Relaxed point defects in ZnScAlO4 (Cmcm)

Each is one defect in a periodic cell, named by the atoms that it adds and removes. Nearby atoms may have rearranged, and its site needn't be the most stable one. Unless it was free, the lattice is the bulk crystal's, which may come from another functional.

Sc in place of one O atom (Al12O47Sc13Zn12, charge +2, atomic moments summing to 0.7 μB), loosely relaxed in r2SCAN:
84
Lattice="8.5145 -4.3667 0 0 8.7333 6.2738 0 -8.7333 6.2738" pbc="T T T"
O 7.003 -4.297 1.52
O 4.282 -4.215 1.582
Al 5.693 -3.068 1.567
Zn 2.891 -1.452 1.583
O 1.475 0.059 1.581
O 0.049 -2.113 2.971
Sc 2.721 -4.43 3.096
Sc 8.491 -4.443 3.057
O 5.658 -2.126 3.08
Sc 5.706 0.045 3.06
O 5.7 -6.622 3.265
O 2.628 2.196 3.252
O 2.88 -2.263 3.354
Sc 7.202 -2.158 4.563
Al 8.468 -10.082 4.734
O 7.099 -8.896 4.682
Zn 8.434 -7.342 4.673
Zn 2.856 -7.222 4.684
Al 5.675 -5.57 4.666
O 4.172 -4.594 4.685
O 1.32 -4.532 4.689
O 7.043 -4.385 4.658
Zn 4.57 -2.692 4.706
Al 2.668 -1.116 4.692
O 4.226 -0.219 4.692
O 7 -0.087 4.663
O 1.387 0.064 4.711
Zn 3.911 1.684 4.684
Al 5.84 3.223 4.69
O 1.518 4.109 4.707
Zn 0.06 5.545 4.682
Al 1.399 2.22 4.78
O 2.906 -2.263 6.03
O 5.543 2.117 6.04
O 5.713 -6.606 6.073
O 0.094 2.021 6.097
O 2.814 6.485 6.116
O 0.001 -6.653 6.191
O 2.714 2.219 6.173
Sc 0.041 -8.703 6.252
Sc 5.655 -8.686 6.251
Sc 8.459 -4.495 6.3
Sc 2.699 -4.447 6.293
O 5.769 -2.14 6.259
Sc 5.728 0.004 6.275
O 8.453 2.265 6.316
Sc 2.893 4.482 6.253
O 5.619 -10.768 6.437
O 0.068 -2.143 6.396
O 2.835 -6.462 6.496
Al 2.789 1.281 7.713
O 7.065 -8.53 7.813
Zn 5.626 -5.818 7.798
O 7.032 -4.267 7.837
O 4.283 -4.222 7.793
Al 5.684 -3.081 7.773
Zn 2.867 -1.461 7.795
Zn 8.496 -1.462 7.828
O 1.463 0.08 7.784
O 7.139 0.133 7.812
O 4.198 0.16 7.75
Al 8.512 1.306 7.768
Zn 5.626 2.921 7.822
O 1.367 4.495 7.777
O 4.177 -8.55 7.891
Al 8.503 -7.478 7.867
Al 2.756 -7.437 7.948
O 1.384 -4.238 7.891
Zn 8.485 -10.391 8.153
O 2.818 2.277 9.15
O 5.644 -2.033 9.166
O 8.455 -6.482 9.308
Sc 2.869 -4.265 9.405
Sc 0.05 -0.017 9.401
Sc 5.651 0.042 9.392
O 2.823 -2.252 9.539
O 8.507 -2.304 9.542
O 5.518 -6.586 9.596
Zn 5.7 -2.782 10.94
O 4.199 -0.084 10.948
O 4.383 -4.432 10.965
O 7.122 -4.356 10.953
Al 2.826 -1.242 10.963
O 1.488 -0.065 10.959

Sc in place of one O atom (Al12O47Sc13Zn12, charge +4, atomic moments summing to 0.5 μB), loosely relaxed in r2SCAN:
84
Lattice="8.5145 -4.3667 0 0 8.7333 6.2738 0 -8.7333 6.2738" pbc="T T T"
O 7.108 -4.279 1.56
Al 5.82 -3.048 1.579
Zn 2.884 -1.406 1.649
O 1.468 0.078 1.596
O 4.388 -4.168 1.671
O 0.147 -2.251 2.95
Sc 0.017 -0.283 3.042
O 2.689 2.314 2.95
Sc 2.725 -4.49 3.067
O 5.843 -2.081 3.077
Sc 5.65 0.133 3.064
O 5.806 -6.599 3.242
O 2.948 -2.307 3.353
Zn 4.616 -2.742 4.538
O 7.105 -4.368 4.642
Zn 2.947 1.5 4.62
Al 5.751 3.12 4.623
O 7.103 -8.97 4.659
Zn 8.41 -7.404 4.69
Zn 2.845 -7.259 4.664
Al 5.705 -5.574 4.66
O 4.194 -4.611 4.652
O 1.333 -4.539 4.667
Sc 7.239 -2.118 4.657
Al 2.684 -1.201 4.716
O 4.131 -0.106 4.665
O 7.017 -0.106 4.678
O 1.372 -0.043 4.665
Zn 0.049 5.629 4.674
Al 0.002 -5.736 4.789
O 1.605 4.292 4.896
O 5.743 -6.659 6.035
O 2.908 -2.302 6.056
O 5.728 -2.141 6.12
O 5.537 2.154 6.066
O 8.487 -11.048 6.245
Sc 5.651 -8.752 6.229
Sc 5.591 0.139 6.224
Al 1.248 3.241 6.247
Sc 3.404 4.821 6.187
O 2.81 6.647 6.153
O 5.572 -10.917 6.345
Sc 2.727 -4.453 6.262
Sc 8.504 -4.521 6.292
O 8.464 -2.248 6.319
O 8.458 2.254 6.342
O 2.819 -6.472 6.384
O 0.041 -2.151 6.378
O 2.735 2.325 6.386
Al 5.594 -3.128 7.628
O 1.401 4.404 7.602
Zn 5.619 -5.829 7.74
O 4.245 -4.251 7.746
Al 0.013 5.585 7.726
O 7.102 -8.65 7.808
O 4.2 -8.581 7.823
Al 8.476 -7.495 7.835
Al 2.795 -7.443 7.814
O 7.021 -4.236 7.76
Zn 2.832 -1.506 7.81
O 1.47 0.065 7.776
O 4.192 0.123 7.781
O 7.097 0.144 7.76
Al 2.812 1.244 7.81
Zn 5.708 2.938 7.799
O 1.34 -4.274 7.855
Zn 0.045 -5.881 7.997
Zn 7.741 -1.668 8.164
O 5.817 -2.025 8.99
O 2.865 2.262 9.2
O 8.5 -6.519 9.275
Sc 2.821 -4.354 9.396
Sc 0.032 -0.097 9.392
Sc 5.621 0.109 9.38
O 5.615 -6.608 9.481
O 2.894 -2.293 9.538
O 0.037 1.962 9.67
O 4.443 -4.387 10.82
Zn 5.905 -2.831 10.791
O 7.112 -4.481 10.942
Al 2.839 -1.229 10.912
O 1.479 -0.095 10.92
O 4.227 -0.097 10.906
Sc 0.053 -0.031 12.498

Sc in place of one O atom (Al12O47Sc13Zn12, charge -2, atomic moments summing to 0.8 μB), loosely relaxed in r2SCAN:
84
Lattice="8.5145 -4.3667 0 0 8.7333 6.2738 0 -8.7333 6.2738" pbc="T T T"
Sc 8.485 -4.266 0.107
Al 5.334 -3.101 0.982
O 6.645 -4.296 1.142
O 1.783 0.045 1.233
Zn 3.071 -1.476 1.608
O 5.588 -2.064 2.308
O 0.071 -1.726 2.944
O 2.667 2.028 2.998
Sc 7.031 -3.526 3.11
Sc 1.075 0.289 3.132
Sc 2.795 -4.303 3.174
Sc 5.839 -0.253 3.158
O 5.585 -6.579 3.317
O 2.85 -2.213 3.364
Zn 8.436 -7.057 4.622
Al 8.482 -9.923 4.701
O 7.155 -8.708 4.658
Zn 2.701 -7.29 4.686
O 4.195 -4.498 4.724
O 1.327 -4.381 4.701
Al 8.356 -1.469 4.695
O 4.357 -0.174 4.74
Al 5.681 3 4.688
O 1.307 4.127 4.652
O 4.258 4.115 4.693
Zn 0.033 5.821 4.676
Al 5.524 -5.667 4.813
O 7.213 -0.006 4.815
Zn 3.204 1.469 4.797
O 6.95 -4.661 4.905
Al 3.01 -1.336 4.861
Zn 5.826 -2.601 5.022
O 1.731 -0.118 5.018
O 5.648 -10.751 5.968
O 0.035 -6.608 6.058
O 5.559 2.059 6.132
O 5.617 -6.701 6.204
Sc 0 0.081 6.199
O 2.952 6.379 6.171
Sc 5.767 -8.746 6.303
Sc 2.801 -4.357 6.282
O 2.94 -2.322 6.272
O 8.481 -2.199 6.316
Sc 5.764 0.063 6.337
Sc 2.614 4.318 6.263
O 2.891 -6.388 6.362
O 0.051 -2.046 6.418
O 0.023 6.719 6.367
O 2.8 2.303 6.451
O 5.601 -1.906 6.741
Al 3.056 -7.44 7.703
O 4.364 -8.602 7.848
O 7.21 -8.604 7.805
Al 0.053 -3.096 7.805
Zn 5.434 2.897 7.842
O 4.078 4.466 7.758
Zn 5.835 -5.875 7.909
O 1.402 -4.272 7.863
O 4.295 -4.313 7.915
O 7.015 -4.23 7.894
Al 5.624 -3.107 7.949
O 1.458 0.115 7.9
O 4.167 0.219 7.894
Al 2.757 1.322 7.877
Al 8.504 1.506 7.878
O 1.288 4.619 7.898
Zn 0.017 -6.04 8.011
Zn 2.865 -1.413 7.953
Zn 8.392 -1.299 7.958
O 7.125 0.338 7.953
O 0.007 -2.079 9.225
O 5.597 -1.99 9.273
O 2.728 2.357 9.275
Sc 2.79 -4.428 9.424
Sc 0.023 -0.006 9.417
Sc 5.601 0.069 9.457
O 5.624 -6.781 9.577
O 2.825 -2.364 9.635
O 8.425 -2.261 9.595
Zn 5.786 -3.089 10.746
O 7.041 -4.586 10.903
Al 2.867 -1.306 11.039
O 1.467 -0.166 10.953
O 4.159 -0.055 10.997

Al in place of one O atom (Al13O47Sc12Zn12, charge +1), loosely relaxed in r2SCAN:
84
Lattice="8.5145 -4.3667 0 0 8.7333 6.2738 0 -8.7333 6.2738" pbc="T T T"
O 4.29 -4.259 1.642
O 7.009 -4.315 1.604
Zn 2.83 -1.504 1.605
O 1.489 0.058 1.603
Al 5.645 -3.129 1.707
Al 0.863 2.813 2.481
O 2.596 2.312 2.905
O 0.002 -2.067 3.031
Sc 8.473 -4.442 3.148
O 5.755 -2.11 3.115
Sc 2.829 -4.38 3.181
Sc 5.684 -0.019 3.165
O 5.673 -6.686 3.33
O 2.865 -2.321 3.31
Al 8.507 -10.015 4.416
O 7.15 -8.853 4.684
Zn 2.799 -7.288 4.686
Al 5.656 -5.66 4.727
O 1.356 -4.527 4.721
O 7.042 -4.511 4.714
Zn 0 -2.933 4.747
Al 2.83 -1.317 4.725
O 1.442 -0.164 4.7
O 4.167 -0.12 4.718
Zn 2.741 1.432 4.71
Al 5.639 3.014 4.742
Zn 0.008 5.864 4.708
O 4.293 -4.492 4.766
Zn 5.696 -2.922 4.841
O 7.133 -0.074 4.761
Al 0.009 3.132 4.756
O 1.422 4.343 4.783
O 4.351 4.258 4.792
O 8.243 -11.314 5.494
O 8.459 -2.354 6.07
O 2.822 -2.335 6.144
O 5.638 -6.624 6.172
O 5.624 2.05 6.18
O 2.948 6.44 6.161
Sc 5.645 -8.642 6.273
Sc 2.848 -4.389 6.323
Sc 8.512 -4.408 6.31
Sc 5.638 0.013 6.294
Sc 2.85 4.373 6.331
Sc 0.031 8.666 6.289
O 2.761 -6.465 6.412
O 2.788 2.296 6.41
O 0.027 6.649 6.442
O 0.03 -2.118 6.454
O 5.666 -2.05 6.525
O 5.822 -10.79 6.588
Zn 7.781 -10.531 7.196
Zn 8.501 -1.369 7.659
O 7.065 -8.516 7.83
Al 2.86 -7.512 7.787
Zn 2.819 -1.428 7.822
O 1.47 0.102 7.836
Al 2.808 1.301 7.845
O 4.214 -8.635 7.857
Zn 5.763 -5.828 7.902
O 7.052 -4.268 7.87
O 4.327 -4.232 7.89
Al 0.001 -3.112 7.886
Al 5.717 -3.069 7.932
O 4.187 0.135 7.866
O 7.126 0.159 7.859
Al 8.502 1.305 7.869
Zn 5.634 2.862 7.886
O 1.372 4.533 7.872
O 1.414 -4.258 8.059
O 8.496 -6.424 9.265
O 0.065 2.098 9.273
O 2.858 2.299 9.27
O 5.718 -2.109 9.389
Sc 5.65 -0.017 9.419
Sc 3.042 -4.175 9.524
Sc 0.02 0.032 9.454
O 5.492 -6.692 9.579
O 2.887 -2.217 9.56
O 7.059 -4.674 10.962
Al 2.893 -1.285 11.026
O 1.503 -0.168 11.004
O 4.226 -0.098 11.015
Zn 5.993 -2.938 11.105

Al in place of one O atom (Al13O47Sc12Zn12, charge +3), loosely relaxed in r2SCAN:
84
Lattice="8.5145 -4.3667 0 0 8.7333 6.2738 0 -8.7333 6.2738" pbc="T T T"
O 6.943 -4.294 1.484
Al 5.634 -3.068 1.541
Zn 2.843 -1.44 1.546
O 4.235 -4.186 1.572
O 1.512 0.291 1.684
O 0.119 -2.39 3.047
O 5.843 -2.103 2.989
O 2.776 2.164 3.045
Sc 7.651 -5.127 3.144
Sc 2.745 -4.334 3.135
Sc 5.709 -0.028 3.118
O 2.879 -2.269 3.245
Al 1.278 1.217 3.244
O 5.895 -6.426 3.261
O 1.27 -0.092 4.452
Al 2.74 -1.219 4.625
O 7.135 -8.883 4.709
Zn 2.78 -7.249 4.659
O 1.357 -4.539 4.743
O 4.194 -4.452 4.708
Zn 5.511 -2.891 4.7
Al 8.506 -1.218 4.702
O 4.191 -0.156 4.672
O 7.143 -0.093 4.687
Al 5.798 3.147 4.673
O 4.329 4.223 4.679
O 1.373 4.282 4.675
Al 8.498 -10.066 4.763
Al 5.473 -5.664 4.828
Zn 3.668 1.723 4.821
Zn 0.045 5.889 4.753
O 6.866 -4.503 4.872
Zn 0.051 -3.022 4.859
O 5.578 2.052 6.025
O 8.476 -2.29 6.061
O 2.71 -2.208 6.065
O 2.794 6.48 6.104
O 8.476 -10.99 6.25
O 5.59 -6.702 6.199
Sc 5.713 -8.767 6.26
Sc 0.02 -8.669 6.319
Sc 2.778 -4.299 6.285
Sc 8.466 -4.345 6.26
Sc 5.695 -0.068 6.278
Sc 2.816 4.417 6.256
O 5.623 -10.807 6.399
O 2.86 -6.377 6.358
O 5.596 -2.082 6.417
O 2.852 2.342 6.416
O 8.458 -6.408 6.466
O 8.491 2.331 6.49
Al 3.033 -7.399 7.716
Zn 5.273 2.855 7.739
O 4.253 -8.651 7.826
Al 5.653 -3.063 7.85
Zn 8.498 -1.532 7.837
Zn 2.854 -1.402 7.791
O 7.124 0.073 7.802
O 1.453 0.163 7.806
O 4.229 0.194 7.83
Al 2.812 1.317 7.821
O 1.363 4.395 7.771
Al 0.014 5.539 7.784
O 7.162 -8.612 7.87
Al 8.513 -7.418 7.891
Zn 5.767 -5.784 7.863
O 1.367 -4.221 7.894
O 4.286 -4.238 7.855
O 7.05 -4.2 7.866
Zn 8.438 -10.196 8.026
O 2.967 2.325 9.236
O 8.46 -6.409 9.309
O 5.677 -2.029 9.255
Sc 2.852 -4.243 9.407
Sc 0.041 0.023 9.417
Sc 5.703 0.002 9.405
O 2.841 -2.231 9.524
O 5.575 -6.653 9.572
O 0.054 2.074 9.585
O 4.232 -0.067 10.947
O 7.107 -4.421 10.993
Zn 5.678 -2.879 10.958
Al 2.863 -1.238 10.965
O 1.479 -0.085 11.012

Al in place of one O atom (Al13O47Sc12Zn12, charge +5), loosely relaxed in r2SCAN:
84
Lattice="8.5145 -4.3667 0 0 8.7333 6.2738 0 -8.7333 6.2738" pbc="T T T"
O 4.359 -4.324 1.52
O 7.079 -4.257 1.52
Al 5.668 -3.158 1.473
O 1.333 0.059 1.497
Zn 2.702 -1.531 1.63
O 4.057 0.12 1.631
Zn 7.866 -1.625 1.879
O 0.075 -2.06 2.828
O 5.872 -2.068 2.854
O 2.897 2.337 2.856
Sc 2.968 -4.439 3.059
Sc 8.466 -4.409 3.12
Sc 5.625 -0.012 3.19
O 5.732 -6.726 3.374
O 2.933 -2.327 3.351
O 0.119 1.986 3.408
Zn 0.744 -2.527 4.52
Zn 0.044 5.719 4.473
Zn 2.873 -7.31 4.629
O 1.489 -4.373 4.574
Zn 5.847 -2.951 4.623
O 7.17 -0.192 4.636
Zn 2.816 1.467 4.62
Al 0.132 -5.517 4.747
O 4.416 -4.559 4.715
O 7.132 -4.549 4.742
Al 3.003 -1.278 4.749
O 1.515 -0.242 4.677
O 4.273 -0.064 4.72
Al 5.757 3.04 4.668
O 1.428 4.196 4.674
O 4.38 4.211 4.679
Al 5.804 -5.745 4.819
Al 0.052 3.041 4.795
O 7.189 -8.785 4.931
Sc 2.977 -4.354 6.102
O 2.75 -2.324 6.131
O 5.784 2.038 6.098
O 0.029 2.058 6.237
O 2.981 6.422 6.183
Sc 5.321 -8.85 6.314
Sc 5.768 -0.061 6.308
Sc 0.119 0.048 6.269
O 2.888 2.25 6.345
Sc 8.457 3.971 6.275
Sc 2.854 4.31 6.285
O 0.097 6.417 6.282
O 5.9 -10.813 6.387
Al 8.042 -8.268 6.448
O 5.823 -6.619 6.413
O 8.464 -6.587 6.431
O 2.963 -6.479 6.395
O 5.692 -2.165 6.351
O 0.367 -5.479 6.573
O 6.966 -8.415 7.826
Al 2.594 -7.5 7.787
O 7.086 -4.466 7.824
O 4.191 -4.156 7.814
Al 5.743 -3.185 7.784
O 1.522 0.127 7.841
O 4.278 0.08 7.842
Al 2.92 1.26 7.784
Al 0.049 5.538 7.789
Zn 4.588 -6.061 7.86
Zn 2.813 -1.482 7.865
O 7.196 0.037 7.884
Zn 5.682 2.779 7.881
O 1.446 4.422 7.852
Al 7.154 -6.378 7.97
Zn 0.078 2.85 7.976
O 8.45 -6.346 9.185
O 5.75 -2.142 9.199
O 2.873 2.264 9.215
O 5.804 -6.57 9.353
Sc 5.728 -0.052 9.414
Sc 0.14 0.025 9.464
Sc 2.968 -4.294 9.551
O 2.748 -2.313 9.58
O 0.033 2.08 9.753
Zn 5.824 -2.926 10.919
O 4.184 -0.168 10.938
O 7.108 -4.506 10.989
Al 2.81 -1.338 11.021
O 1.478 -0.126 11.078

Al in place of one O atom (Al13O47Sc12Zn12, charge -1), loosely relaxed in r2SCAN:
84
Lattice="8.5145 -4.3667 0 0 8.7333 6.2738 0 -8.7333 6.2738" pbc="T T T"
Sc 8.474 -4.368 0.029
Al 5.631 -3.013 1.539
O 4.299 -4.214 1.565
O 7.005 -4.183 1.622
Zn 2.748 -1.513 1.585
O 1.454 0.105 1.574
O 5.624 -1.822 2.83
O 3.345 2.161 2.824
O 8.466 -6.345 2.906
Sc 2.853 -4.398 3.148
Al 7.245 -1.187 3.098
Sc 5.127 0.467 3.114
Sc 0.022 0.163 3.22
O 5.638 -6.665 3.307
O 2.887 -2.345 3.279
O 6.836 0.032 4.443
Zn 2.525 1.361 4.544
Zn 2.8 -7.302 4.648
Zn 0.027 -2.811 4.635
Al 8.51 -9.995 4.698
O 7.137 -8.838 4.681
Al 5.601 -5.666 4.739
O 4.199 -4.605 4.699
O 1.344 -4.442 4.684
Al 2.847 -1.425 4.748
O 4.011 -0.059 4.745
Zn 8.419 1.309 4.679
O 1.331 4.188 4.727
O 4.302 4.264 4.723
O 7.054 -4.657 4.832
O 1.309 -0.582 4.787
Al 0.567 2.547 4.819
Al 5.692 3.146 4.785
Zn 6.702 -2.71 4.947
O 0.001 -6.696 6.051
O 2.806 6.407 6.146
O 5.566 -6.695 6.159
Sc 2.865 -4.353 6.242
O 2.894 -2.331 6.214
Sc 5.632 0.027 6.222
O 5.65 2.109 6.173
O 5.666 -10.809 6.349
Sc 5.711 -8.762 6.262
O 8.467 2.282 6.338
Sc 2.831 4.349 6.29
O 2.697 -6.435 6.359
O 8.513 -2.43 6.377
O 5.695 -2.026 6.41
Sc 0.037 -0.218 6.368
O 2.801 2.293 6.376
O 8.409 -6.605 6.474
O 4.117 -8.694 7.648
Al 2.826 -7.486 7.709
Zn 0.46 -6.077 7.815
Zn 5.66 -5.765 7.811
O 4.317 -4.203 7.832
Al 5.699 -3.052 7.816
O 4.2 0.131 7.819
O 7.116 0.165 7.799
Al 2.808 1.277 7.788
Al 8.485 1.338 7.799
O 1.341 4.531 7.844
Al 8.506 -7.526 7.922
O 7.04 -4.255 7.877
O 1.433 -4.233 7.852
Zn 2.874 -1.487 7.918
Zn 8.488 -1.386 7.939
O 1.497 0.039 7.891
Zn 5.698 2.952 7.897
O 7.02 -8.561 8.047
O 5.692 -2.038 9.224
O 2.793 2.274 9.212
O 0.096 -2.094 9.293
Sc 2.895 -4.42 9.407
Sc 5.657 0.029 9.392
Sc 8.513 -4.389 9.457
O 5.863 -6.451 9.578
O 2.9 -2.373 9.607
O 8.509 -2.314 9.588
Zn 5.688 -2.88 10.919
O 7.048 -4.433 11.032
Al 2.831 -1.327 11.002
O 1.467 -0.158 11.001
O 4.197 -0.144 10.958

Al in place of one O atom (Al13O47Sc12Zn12, charge -3), loosely relaxed in r2SCAN:
84
Lattice="8.5145 -4.3667 0 0 8.7333 6.2738 0 -8.7333 6.2738" pbc="T T T"
O 7.016 -4.2 1.577
Al 5.697 -2.954 1.569
Zn 2.8 -1.52 1.589
O 1.425 0.042 1.573
O 4.364 -4.169 1.653
O 5.53 -1.631 2.709
O 8.405 -6.396 2.842
O 3.257 2.112 2.868
Sc 2.84 -4.388 3.153
Sc 8.479 -4.218 3.201
Al 7.138 -0.954 3.223
Sc 4.858 0.546 3.159
O 5.611 -6.674 3.307
O 2.866 -2.344 3.293
O 6.338 0.146 4.448
Zn 0.006 -2.767 4.643
Zn 8.44 1.016 4.586
Zn 2.332 1.386 4.637
O 7.153 -8.848 4.707
Zn 2.881 -7.338 4.669
Al 5.581 -5.671 4.732
Al 0.021 -5.634 4.723
O 4.194 -4.598 4.698
O 1.344 -4.42 4.699
O 1.187 -0.693 4.743
Al 0.461 2.78 4.694
O 1.77 4.091 4.723
O 4.45 4.288 4.742
Al 2.758 -1.442 4.764
O 3.793 -0.019 4.829
Al 5.788 3.113 4.776
O 7.038 -4.693 4.852
Zn 6.679 -2.697 4.869
O 0.038 -6.728 6.062
O 5.565 -6.719 6.124
O 2.864 -2.339 6.229
Sc 5.516 0.037 6.241
O 5.666 2.138 6.206
O 8.499 2.198 6.224
O 2.872 6.393 6.163
O 5.726 -10.825 6.325
Sc 5.721 -8.78 6.332
O 2.717 -6.429 6.34
Sc 2.862 -4.367 6.265
Sc 0.03 -0.158 6.345
O 0.022 1.997 6.306
Sc 2.971 4.31 6.308
Sc 8.511 4.299 6.287
O 5.68 -2.033 6.387
O 2.88 2.265 6.441
O 8.43 -6.576 6.524
O 4.033 -8.64 7.576
Al 2.714 -7.461 7.709
Al 8.488 1.3 7.722
Zn 5.79 -5.788 7.752
O 4.385 -4.235 7.777
Al 5.725 -3.053 7.788
O 7.105 0.141 7.779
Al 2.825 1.273 7.842
O 1.366 4.517 7.828
Zn 0.316 -6.096 7.918
O 1.484 -4.244 7.878
O 7.088 -4.228 7.872
Zn 2.862 -1.499 7.93
Zn 8.496 -1.401 7.913
O 1.504 0.055 7.876
O 4.18 0.104 7.905
Zn 5.71 2.976 7.917
O 7.036 -8.504 7.995
Al 0.04 -3.17 7.968
O 5.735 -2.05 9.205
O 0.119 -2.071 9.323
O 2.795 2.276 9.256
Sc 3.023 -4.448 9.419
Sc 5.705 0.014 9.415
O 5.792 -6.408 9.523
Sc 0.052 -0.038 9.46
O 2.956 -2.378 9.605
O 0.018 2.069 9.591
Zn 5.781 -2.895 10.901
O 7.13 -4.458 11.005
Al 2.869 -1.359 11.013
O 1.524 -0.167 11.003
O 4.234 -0.172 10.957

Al in place of one O atom (Al13O47Sc12Zn12, charge +2, atomic moments summing to 0.5 μB), loosely relaxed in r2SCAN:
84
Lattice="8.5145 -4.3667 0 0 8.7333 6.2738 0 -8.7333 6.2738" pbc="T T T"
O 4.258 -4.289 1.591
O 7.017 -4.265 1.595
Zn 2.795 -1.499 1.562
O 1.459 0.096 1.59
Al 5.59 -3.148 1.662
Al 0.982 2.942 2.671
O 2.644 2.318 2.932
O 8.513 -6.461 3.002
O 5.752 -2.098 3.048
Sc 8.472 -4.477 3.134
Sc 2.804 -4.384 3.157
Sc 5.648 0.002 3.161
O 5.678 -6.685 3.315
O 2.863 -2.317 3.27
Al 0.011 -5.666 4.604
O 1.374 4.185 4.598
O 7.136 -8.885 4.717
Zn 2.775 -7.273 4.693
Zn 8.487 -7.313 4.726
Al 5.662 -5.655 4.712
O 1.365 -4.501 4.72
O 4.295 -4.49 4.722
O 7.048 -4.496 4.7
Al 2.82 -1.322 4.694
O 1.444 -0.149 4.675
O 4.169 -0.126 4.703
O 7.115 -0.104 4.75
Zn 2.807 1.416 4.716
Al 5.684 3.048 4.74
Zn 0.005 5.815 4.683
Zn 5.646 -2.919 4.776
O 4.363 4.269 4.781
Al 8.426 -1.296 4.869
O 8.479 -11.174 5.883
O 2.833 -2.327 6.118
O 2.9 6.412 6.12
O 5.672 -6.626 6.153
O 8.48 -2.351 6.208
O 5.669 2.061 6.161
Sc 5.625 -8.642 6.259
Sc 2.859 -4.383 6.285
Sc 0.007 -0.054 6.289
Sc 5.629 0.013 6.298
Sc 2.821 4.339 6.289
Sc 0.015 8.668 6.264
O 2.818 -6.445 6.417
O 0.039 -2.123 6.436
O 2.816 2.288 6.402
O 0.033 6.616 6.406
O 5.68 -2.05 6.463
O 5.816 -10.795 6.562
Zn 7.697 -10.457 7.47
O 7.077 -8.535 7.83
Al 2.846 -7.498 7.784
O 4.356 -4.227 7.84
Zn 2.841 -1.418 7.787
Zn 8.498 -1.424 7.849
O 1.473 0.106 7.829
Al 2.815 1.3 7.842
Al 8.491 1.277 7.839
O 1.355 4.492 7.832
O 4.196 -8.634 7.855
Zn 5.772 -5.83 7.881
O 7.069 -4.269 7.855
Al 0.013 -3.114 7.865
Al 5.744 -3.062 7.873
O 4.196 0.141 7.86
O 7.12 0.125 7.857
Zn 5.637 2.86 7.876
O 1.435 -4.259 8.036
O 8.479 -6.452 9.262
O 5.673 -2.113 9.338
O 2.819 2.298 9.264
Sc 0.031 -0.013 9.415
Sc 5.656 -0.02 9.423
Sc 3.144 -4.129 9.471
O 2.855 -2.202 9.536
O 0 2.047 9.483
O 5.533 -6.667 9.58
O 7.067 -4.56 10.973
Al 2.863 -1.275 11.006
O 1.479 -0.154 10.994
O 4.209 -0.103 11.009
Zn 5.886 -2.904 11.074

Al in place of one O atom (Al13O47Sc12Zn12, charge +4, atomic moments summing to 0.5 μB), loosely relaxed in r2SCAN:
84
Lattice="8.5145 -4.3667 0 0 8.7333 6.2738 0 -8.7333 6.2738" pbc="T T T"
Al 5.697 -3.173 1.414
O 4.368 -4.32 1.495
O 7.105 -4.285 1.493
O 1.368 0.01 1.49
Zn 2.856 -1.533 1.588
Zn 7.864 -1.641 1.872
O 5.894 -2.074 2.79
O 2.89 2.291 2.824
O 0.065 -2.108 2.866
Sc 8.494 -4.453 3.126
Sc 2.91 -4.394 3.069
Sc 5.589 -0.026 3.148
O 3.043 -2.323 3.285
O 5.711 -6.698 3.368
O 0.075 1.957 3.441
O 1.444 -4.325 4.538
Zn 0.011 5.7 4.461
Zn 2.895 -7.315 4.6
Zn 8.473 -7.16 4.626
Zn 5.754 -2.953 4.565
O 7.151 -0.201 4.63
Zn 2.815 1.429 4.591
Al 5.721 3.028 4.641
O 7.141 -8.763 4.732
O 7.103 -4.56 4.733
O 4.343 -4.534 4.72
Al 2.878 -1.333 4.707
O 1.494 -0.186 4.666
O 4.227 -0.128 4.69
O 1.404 4.18 4.67
Al 5.715 -5.69 4.8
Al 0.028 3.018 4.832
Al 0.087 -5.409 4.918
Sc 2.818 -4.349 6.131
O 2.741 -2.313 6.146
O 5.76 2.026 6.072
Sc 5.654 -8.773 6.247
Sc 0.123 0.052 6.25
O 3.014 6.382 6.162
O 6.046 -10.835 6.329
O 5.701 -2.175 6.308
Sc 5.736 -0.081 6.27
O 0.022 2.074 6.313
O 2.891 2.233 6.312
Sc 8.485 3.951 6.26
Sc 2.859 4.288 6.26
O 0.093 6.398 6.267
O 2.908 -6.498 6.36
O 5.774 -6.539 6.405
O 8.41 -6.539 6.484
O 0.445 -5.231 6.709
Al 0.311 -3.541 7.597
Al 2.638 -7.557 7.74
Al 5.734 -3.19 7.741
O 4.146 -8.608 7.81
O 7.093 -4.449 7.846
O 4.195 -4.145 7.792
O 4.26 0.089 7.815
Al 2.9 1.266 7.762
O 1.434 4.398 7.825
Al 0.055 5.527 7.787
O 7.028 -8.37 7.887
Al 7.014 -6.332 7.855
Zn 4.503 -6.044 7.853
Zn 2.892 -1.482 7.857
O 7.184 0.042 7.855
O 1.507 0.124 7.854
Zn 5.652 2.782 7.859
Zn 0.041 2.842 8.098
O 8.502 -6.561 8.989
O 5.786 -2.143 9.149
O 2.862 2.27 9.188
O 5.792 -6.551 9.32
Sc 5.719 -0.052 9.387
Sc 2.893 -4.278 9.481
Sc 0.158 0.047 9.464
O 2.814 -2.281 9.589
O 0.05 2.067 9.939
O 7.141 -4.599 10.935
O 4.378 -4.516 10.913
Zn 5.866 -2.954 10.858
Al 2.898 -1.329 11.038
O 1.499 -0.186 11.05
O 4.252 -0.15 10.986
